Relaxed structures: P6/mmm TaB2(10-12) on Fm-3m TiC(100)

1 cell of TaB2(10-12) on 2 of TiC(100), with [1-210] along [011]; the film is strained by −0.8% and −2.6% in the plane and +0.8% along its normal. The learned potential PET-MAD placed the film on the substrate, for up to three pairs of terminations. DFT then relaxed up to 6 Å on each side of the interface, with the rest of the substrate held and the rest of the film rigid, and the same atoms of each slab alone.

The interface (16 B, 12 C, 8 Ta and 12 Ti atoms), relaxed in r2SCAN+rVV10:
48
Lattice="3.0589 0 0 0 6.1178 0 0 0 38.4" pbc="T T F"
C 3.058 0 7.613
C 3.058 3.059 7.613
Ti 1.528 1.53 7.714
Ti 1.528 4.589 7.714
Ti 3.058 0.002 9.803
C 1.528 1.529 9.787
Ti 3.058 3.061 9.803
C 1.528 4.588 9.787
Ti 1.528 1.532 11.947
C 3.059 3.058 11.94
Ti 1.528 4.591 11.947
C 3.059 6.117 11.94
Ti 3.058 0 14.098
C 1.529 1.532 14.096
Ti 3.058 3.058 14.097
C 1.529 4.586 14.115
Ti 1.529 1.529 16.229
Ti 1.529 4.588 16.243
C 3.058 3.064 16.292
C 3.058 6.107 16.259
Ti 3.058 6.077 18.316
C 1.529 1.518 18.359
Ti 3.058 3.055 18.37
C 1.529 4.581 18.566
B 1.529 4.981 20.199
Ta 1.528 1.335 20.403
B 3.058 5.752 20.938
Ta 3.058 3.538 21.711
B 3.058 1.165 22.127
B 1.528 1.954 22.612
Ta 1.528 5.749 23.07
B 1.528 3.452 23.524
B 3.058 4.175 24.012
Ta 3.058 1.86 24.469
B 3.058 5.65 24.937
B 1.528 0.256 25.399
Ta 1.528 4.058 25.897
B 1.528 1.726 26.353
B 3.058 2.463 26.815
Ta 3.058 0.155 27.317
B 3.057 3.951 27.757
B 1.529 4.712 28.223
Ta 1.529 2.355 28.658
B 1.529 0.071 29.317
B 0 0.789 29.793
Ta 0 4.528 30.02
B 0.002 2.301 30.624
B 1.533 3.08 30.871

The strained slab of P6/mmm TaB2(10-12) alone (16 B and 8 Ta atoms), relaxed in r2SCAN+rVV10:
24
Lattice="3.0589 0 0 0 6.1178 0 0 0 24" pbc="T T F"
Ta 1.528 1.154 6.791
B 3.057 5.577 6.968
B 1.528 4.959 7.082
Ta 3.057 3.473 8.059
B 3.057 1.145 8.503
B 1.527 1.902 8.963
Ta 1.527 5.713 9.438
B 1.528 3.4 9.895
B 3.057 4.139 10.346
Ta 3.057 1.816 10.834
B 3.057 5.615 11.293
B 1.528 0.222 11.783
Ta 1.528 4.03 12.258
B 1.527 1.698 12.715
B 3.057 2.436 13.176
Ta 3.057 0.127 13.678
B 3.057 3.923 14.118
B 1.528 4.684 14.584
Ta 1.528 2.327 15.02
B 1.528 0.043 15.679
B 3.058 0.762 16.154
Ta 3.058 4.5 16.382
B 0.002 2.273 16.985
B 1.532 3.052 17.233

The interface (16 B, 12 C, 8 Ta and 12 Ti atoms), relaxed in r2SCAN+rVV10:
48
Lattice="3.0589 0 0 0 6.1178 0 0 0 36" pbc="T T F"
C 3.058 0 6.558
C 3.058 3.059 6.558
Ti 1.528 1.53 6.659
Ti 1.528 4.589 6.659
Ti 3.058 0.002 8.748
C 1.528 1.529 8.731
Ti 3.058 3.061 8.748
C 1.528 4.588 8.731
Ti 1.528 1.532 10.892
C 3.059 3.058 10.884
Ti 1.528 4.591 10.892
C 3.059 6.117 10.884
Ti 3.058 0 13.031
C 1.529 1.526 13.046
Ti 3.058 3.05 13.036
C 1.529 4.577 13.064
Ti 1.529 4.566 15.143
Ti 1.529 1.524 15.171
C 3.058 6.086 15.182
C 3.058 3.068 15.275
Ti 3.058 6.102 17.206
C 1.529 1.476 17.28
Ti 3.058 3.002 17.386
C 1.529 4.575 17.853
B 1.529 0.997 18.738
B 3.058 1.093 19.462
Ta 3.058 4.852 19.745
B 3.058 2.637 20.199
B 1.529 3.322 20.723
Ta 1.529 0.985 21.188
B 1.529 4.791 21.645
B 3.058 5.524 22.123
Ta 3.058 3.215 22.677
B 3.058 0.877 23.088
B 1.529 1.62 23.572
Ta 1.529 5.416 24.023
B 1.529 3.104 24.518
B 3.058 3.829 24.984
Ta 3.058 1.51 25.474
B 3.058 5.301 25.921
B 1.528 6.047 26.382
Ta 1.529 3.727 26.846
B 1.528 1.416 27.338
B 3.058 2.18 27.803
Ta 0 5.931 28.216
B 3.056 3.719 29.075
B 1.529 4.408 29.177
Ta 1.527 2.068 29.523

The strained slab of P6/mmm TaB2(10-12) alone (16 B and 8 Ta atoms), relaxed in r2SCAN+rVV10:
24
Lattice="3.0589 0 0 0 6.1178 0 0 0 24" pbc="T T F"
B 1.527 0.223 6.722
B 3.056 0.995 6.974
Ta 3.056 4.864 7.589
B 3.056 2.491 7.839
B 1.527 3.209 8.32
Ta 1.527 0.933 8.964
B 1.527 4.688 9.366
B 3.056 5.458 9.831
Ta 3.056 3.14 10.346
B 3.056 0.806 10.818
B 1.527 1.554 11.288
Ta 1.527 5.347 11.729
B 1.527 3.03 12.225
B 3.056 3.755 12.692
Ta 3.056 1.437 13.182
B 3.056 5.228 13.628
B 1.527 5.974 14.09
Ta 1.527 3.653 14.554
B 1.526 1.343 15.045
B 3.056 2.107 15.511
Ta 3.057 5.858 15.923
B 3.054 3.646 16.782
B 1.527 4.335 16.885
Ta 1.525 1.994 17.23
